Relaxed crystal structures

BeSiAs2 (I-42d), relaxed in r2SCAN+rVV10:
{"group": "I-42d", "cell": {"a": 5.324, "c": 10.617}, "sites": [["Be", "4a", 0, 0, 0], ["Si", "4b", 0, 0, 0.5], ["As", "8d", 0.2329, 0.25, 0.125]]}

BeSiAs2 (Pna21), relaxed in r2SCAN+rVV10:
{"group": "Pna2_1", "cell": {"a": 6.481, "b": 7.495, "c": 6.197}, "sites": [["Be", "4a", 0.086, 0.6246, 0], ["Si", "4a", 0.0818, 0.1256, -0.0003], ["As", "4a", 0.0868, 0.1341, 0.3821], ["As", "4a", 0.0788, 0.616, 0.3649]]}
